Relaxed point defects in ZrCaCu2O4 (Pbcm)

Each is one defect in a periodic cell, named by the atoms that it adds and removes. Nearby atoms may have rearranged, and its site needn't be the most stable one. Unless it was free, the lattice is the bulk crystal's, which may come from another functional.

Zr in place of one Cu atom (Ca16Cu31O64Zr17, charge +3), relaxed in r2SCAN:
128
Lattice="-6.8973 0 11.449 -6.8973 0 -11.449 -6.8973 -11.6773 0" pbc="T T T"
Ca -11.157 -7.275 -11.274
Cu -11.434 -5.11 -8.586
Cu -9.182 -2.275 -8.588
Cu -7.565 -0.207 -8.589
O -13.218 -8.51 -7.075
O -14.529 -11.119 -6.875
O -11.393 -11.087 -6.784
O -9.231 -8.156 -6.791
O -11.36 -5.175 -6.787
O -6.15 -2.494 -6.77
O -9.282 -2.306 -6.79
O -7.629 -5.429 -6.747
Ca -11.159 -7.277 -5.902
Zr -12.868 -10.223 -5.676
Zr -7.778 -7.277 -5.672
Ca -9.49 -4.359 -5.661
Zr -12.89 -4.342 -5.717
Zr -7.768 -1.454 -5.73
Ca -16.388 -10.172 -5.612
O -13.023 -6.315 -4.778
O -11.374 -9.249 -4.744
O -14.462 -9.105 -4.724
O -11.39 -3.473 -4.652
O -7.605 -3.267 -4.698
O -9.263 -0.564 -4.68
O -6.18 -0.377 -4.712
O -9.329 -6.457 -4.626
Cu -11.453 -9.248 -2.929
Cu -14.398 -9.094 -2.881
Cu -13.099 -6.31 -2.933
Cu -4.554 -3.489 -2.876
Cu -7.561 -3.257 -2.863
Cu -9.212 -0.577 -2.866
Cu -2.316 -0.577 -2.861
Cu -6.244 -0.396 -2.87
Cu -7.499 -9.093 -2.846
Cu -9.24 -6.56 -2.803
Cu -6.199 -6.312 -2.793
Cu -11.452 -3.489 -2.849
O -11.394 -9.333 -1.116
O -16.225 -6.457 -1.103
O -13.084 -6.201 -1.095
O -4.493 -3.473 -1.073
O -9.282 -0.58 -1.06
O -18.272 -9.249 -0.978
O -14.488 -9.147 -1.049
O -7.565 -9.105 -1.003
O -9.282 -6.571 -0.962
O -11.387 -3.536 -1.041
O -14.503 -3.267 -1.027
O -7.618 -3.328 -1.038
O -2.367 -0.564 -1.047
O -13.077 -0.378 -1.017
O -6.144 -0.387 -1.039
O -6.127 -6.317 -0.947
Ca -9.489 -10.173 -0.113
Zr -14.678 -7.277 -0.054
Ca -11.274 -7.275 -0.111
Zr -19.767 -10.226 -0.049
Ca -16.366 -10.209 0.017
Zr -12.91 -10.212 -0.016
Zr -12.914 -4.372 0.017
Ca -9.489 -4.396 0.007
Zr -5.993 -4.341 -0.011
Ca -11.163 -1.464 -0.005
Zr -7.764 -1.454 -0.008
Zr -0.871 -1.453 0.002
Ca -4.286 -1.426 0.023
Zr -7.707 -7.271 0.065
O -14.49 -11.262 1.036
O -13.04 -8.322 1.029
O -14.527 -5.43 1.024
O -7.609 -5.41 1.044
O -13.048 -2.495 1.042
O -6.155 -2.508 1.032
O -18.291 -11.087 1.06
O -7.633 -11.121 1.145
O -11.337 -10.99 1.054
O -16.13 -8.157 1.066
O -11.409 -5.298 1.062
O -4.465 -5.173 1.062
O -9.272 -2.332 1.053
O -2.385 -2.306 1.062
O -6.322 -8.51 1.346
O -8.968 -8.342 1.468
Cu -14.501 -11.274 2.863
Cu -18.305 -11.172 2.863
Cu -11.331 -10.86 2.861
Zr -7.578 -9.171 2.86
Cu -12.941 -8.262 2.86
Cu -16.036 -8.18 2.862
Cu -10.465 -8.198 2.86
Cu -11.444 -5.548 2.862
Cu -14.51 -5.437 2.863
Cu -7.537 -5.244 2.861
Cu -6.229 -2.581 2.862
Cu -13.126 -2.428 2.861
Cu -9.162 -2.339 2.86
O -8.965 -8.342 4.255
O -14.489 -11.262 4.69
O -11.335 -10.991 4.668
O -13.039 -8.321 4.691
O -7.608 -5.411 4.677
O -11.408 -5.297 4.661
O -6.153 -2.507 4.692
O -9.271 -2.331 4.667
Ca -16.366 -10.208 5.707
Zr -12.907 -10.21 5.738
Zr -7.704 -7.27 5.659
Zr -12.912 -4.371 5.706
Ca -9.487 -4.393 5.713
Ca -11.161 -1.466 5.728
Zr -7.764 -1.455 5.732
Ca -4.285 -1.426 5.7
Ca -11.272 -7.276 5.831
O -9.28 -6.569 6.682
O -11.394 -9.332 6.843
O -14.486 -9.147 6.771
O -13.082 -6.201 6.818
O -11.386 -3.536 6.765
O -7.617 -3.328 6.762
O -9.283 -0.579 6.782
O -6.144 -0.386 6.76
Cu -9.24 -6.555 8.523
Cu -7.561 -3.258 8.587
Cu -6.245 -0.396 8.59
Cu -11.454 -9.248 8.656
Ca -9.49 -4.362 11.384

Zr in place of one Cu atom (Ca16Cu31O64Zr17, charge +2, atomic moments summing to 0.8 μB), relaxed in r2SCAN:
128
Lattice="-6.8973 0 11.449 -6.8973 0 -11.449 -6.8973 -11.6773 0" pbc="T T T"
Ca -11.162 -7.283 -11.298
Cu -11.432 -5.119 -8.587
Cu -9.189 -2.277 -8.587
Cu -7.545 -0.282 -8.59
O -13.133 -8.512 -7.052
O -14.501 -11.098 -6.905
O -11.388 -11.086 -6.783
O -9.258 -8.153 -6.786
O -11.361 -5.181 -6.786
O -6.156 -2.49 -6.77
O -9.289 -2.303 -6.788
O -7.635 -5.435 -6.744
Ca -11.162 -7.282 -5.876
Zr -14.594 -7.278 -5.794
Zr -12.858 -10.218 -5.663
Zr -7.791 -7.292 -5.661
Ca -9.489 -4.367 -5.66
Zr -12.89 -4.343 -5.718
Zr -7.766 -1.449 -5.735
O -13.022 -6.31 -4.77
O -11.373 -9.264 -4.697
O -14.465 -9.115 -4.737
O -11.389 -3.47 -4.657
O -7.62 -3.249 -4.699
O -9.258 -0.54 -4.692
O -6.182 -0.381 -4.714
O -9.346 -6.455 -4.601
Cu -11.442 -9.218 -2.874
Cu -14.441 -9.105 -2.899
Cu -13.077 -6.324 -2.923
Cu -11.453 -3.485 -2.854
Cu -4.556 -3.485 -2.872
Cu -7.562 -3.246 -2.867
Cu -9.194 -0.57 -2.873
Cu -2.298 -0.57 -2.852
Cu -6.267 -0.405 -2.87
Cu -7.544 -9.105 -2.83
Cu -9.289 -6.577 -2.778
Cu -6.181 -6.324 -2.803
O -11.389 -9.297 -1.064
O -14.529 -9.168 -1.075
O -16.243 -6.455 -1.124
O -13.072 -6.219 -1.082
O -11.39 -3.521 -1.052
O -4.491 -3.47 -1.07
O -9.29 -0.587 -1.066
O -18.269 -9.265 -1.03
O -7.567 -9.116 -0.991
O -6.125 -6.311 -0.956
O -14.517 -3.251 -1.027
O -7.618 -3.335 -1.043
O -2.362 -0.542 -1.034
O -13.078 -0.382 -1.012
O -6.156 -0.387 -1.042
O -9.304 -6.601 -0.928
Zr -19.755 -10.218 -0.065
Ca -9.493 -10.162 -0.065
Zr -14.689 -7.292 -0.065
Ca -16.369 -10.212 0.012
Zr -12.923 -10.191 0.002
Ca -11.287 -7.28 0.048
Zr -12.911 -4.38 0.01
Ca -9.496 -4.396 0.003
Zr -5.994 -4.344 -0.009
Ca -11.164 -1.47 0
Zr -7.765 -1.454 -0.016
Ca -4.293 -1.415 0.02
Zr -0.868 -1.45 0.009
Zr -7.696 -7.279 0.069
O -14.503 -11.274 1.034
O -13.144 -8.349 1.007
O -14.532 -5.435 1.018
O -7.607 -5.411 1.043
O -13.054 -2.492 1.044
O -6.157 -2.51 1.031
O -18.286 -11.087 1.056
O -11.356 -10.999 1.053
O -16.156 -8.154 1.06
O -11.416 -5.219 1.066
O -4.466 -5.181 1.059
O -9.272 -2.333 1.053
O -2.392 -2.303 1.063
O -7.604 -11.1 1.173
O -6.236 -8.514 1.326
O -8.846 -8.378 1.484
Cu -14.495 -11.297 2.861
Cu -18.303 -11.167 2.861
Cu -11.368 -10.809 2.861
Zr -7.48 -9.209 2.863
Cu -16.099 -8.163 2.862
Cu -12.765 -8.154 2.862
Cu -10.343 -8.02 2.86
Cu -11.455 -5.74 2.861
Cu -14.501 -5.453 2.862
Cu -7.527 -5.248 2.862
Cu -6.236 -2.579 2.862
Cu -13.122 -2.436 2.862
Cu -9.169 -2.324 2.862
O -8.847 -8.375 4.238
O -14.502 -11.273 4.688
O -11.355 -10.999 4.67
O -13.143 -8.348 4.716
O -7.607 -5.41 4.68
O -11.415 -5.218 4.656
O -6.156 -2.508 4.693
O -9.272 -2.332 4.67
Ca -16.369 -10.212 5.71
Zr -12.922 -10.191 5.72
Ca -11.287 -7.279 5.674
Zr -12.91 -4.38 5.711
Ca -9.496 -4.395 5.72
Ca -11.164 -1.469 5.723
Zr -7.765 -1.452 5.74
Ca -4.292 -1.414 5.703
Ca -9.493 -10.162 5.786
O -9.305 -6.6 6.652
O -11.388 -9.296 6.786
O -14.528 -9.168 6.796
O -13.071 -6.217 6.804
O -11.391 -3.521 6.774
O -7.616 -3.334 6.765
O -9.29 -0.586 6.79
O -6.156 -0.387 6.766
Cu -9.289 -6.577 8.502
Cu -11.441 -9.218 8.596
Cu -7.562 -3.246 8.59
Cu -6.267 -0.405 8.594
Ca -9.489 -4.367 11.384
